Relaxed structures from a DFT study of the aqueous oxidation of the Si-Ge bond of Si(GeH3)3-GeH3 (a cluster model of SiGe) by H2O2; 3 further explicit waters, multistep oxidation

They can include metastable forms and fragments. Learned potentials proposed many of the starting structures.

The reactants' complex (4 Ge, 20 H, 5 O and 1 Si atoms, singlet), relaxed in B3LYP-D4 in a continuum of water:
30
pbc="F F F"
Ge 1.154 2.253 -1.073
Si -0.779 0.965 -1.642
Ge -1.857 0.017 0.272
Ge -0.099 -0.82 -3.082
Ge -2.331 2.368 -2.799
O 0.933 0.977 2.387
O 2.269 0.434 2.354
O 1.953 -1.616 0.551
O -0.279 -0.859 3.928
O 0.587 -3.035 2.518
H 2.308 1.356 -0.583
H 0.838 3.29 0.024
H 1.646 3.017 -2.323
H -2.065 1.065 1.384
H -3.245 -0.522 -0.141
H -1.046 -1.159 0.846
H -1.307 -1.672 -3.528
H 0.605 -0.284 -4.346
H 0.892 -1.754 -2.35
H -1.684 2.978 -4.061
H -3.575 1.566 -3.236
H -2.803 3.529 -1.896
H 1.435 -1.424 -0.248
H 2.203 -0.26 1.652
H 2.776 -2.014 0.225
H 1.047 -2.603 1.762
H 0.106 -0.915 4.816
H 0.459 0.344 2.998
H -0.144 -3.531 2.118
H 0.004 -1.692 3.471

The products' complex (4 Ge, 20 H, 5 O and 1 Si atoms, singlet), relaxed in B3LYP-D4 in a continuum of water:
30
pbc="F F F"
Ge 2.276 -1.175 -0.359
Si 1.027 0.827 -0.814
Ge 2.538 2.691 -0.727
Ge 0.051 0.701 -2.995
Ge -0.197 1.443 2.066
O -0.207 1.013 0.286
O -1.367 -2.493 -0.896
O -2.669 -0.124 -0.353
O -0.698 -2.499 1.773
O -3.033 -1.102 2.248
H 2.334 -1.441 1.162
H 3.727 -1.038 -0.872
H 1.659 -2.42 -1.031
H 3.369 2.707 0.575
H 3.525 2.606 -1.912
H 1.787 4.037 -0.825
H 1.171 0.703 -4.058
H -0.777 -0.588 -3.179
H -0.872 1.909 -3.267
H 0.721 2.667 2.2
H -1.665 1.745 2.379
H 0.343 0.218 2.815
H -1.835 0.371 -0.19
H -0.618 -2.293 -1.479
H -2.934 -0.415 0.549
H -1.865 -1.64 -0.823
H 0.067 -1.916 1.898
H -0.831 -2.537 0.793
H -2.854 -0.365 2.852
H -2.175 -1.591 2.185

An intermediate (4 Ge, 20 H, 5 O and 1 Si atoms, singlet), relaxed in B3LYP-D4 in a continuum of water:
30
pbc="F F F"
Ge -0.533 -2.393 1.485
Si 0.213 -0.139 1.158
Ge 2.534 0.422 1.377
Ge -1.38 1.524 0.46
Ge -0.219 0.418 3.602
O 1.502 -1.448 -1.092
O 0.459 -0.479 -0.789
O -0.83 0.782 -3.969
O -1.497 -1.107 -2.471
O 1.028 1.491 -2.468
H -0.337 -3.32 0.253
H 0.182 -3.074 2.675
H -2.046 -2.41 1.81
H 2.695 1.694 2.247
H 3.322 -0.694 2.106
H 3.266 0.697 0.041
H -0.875 2.927 0.873
H -1.728 1.597 -1.045
H -2.71 1.297 1.219
H 0.804 -0.214 4.604
H -1.598 -0.036 4.186
H -0.168 1.937 3.972
H 1.032 -2.299 -1.018
H -0.819 -0.921 -1.754
H -1.513 1.475 -4.011
H -0.016 1.156 -3.394
H -2.363 -0.98 -2.053
H -1.209 -0.017 -3.386
H 0.897 0.78 -1.771
H 1.907 1.336 -2.847
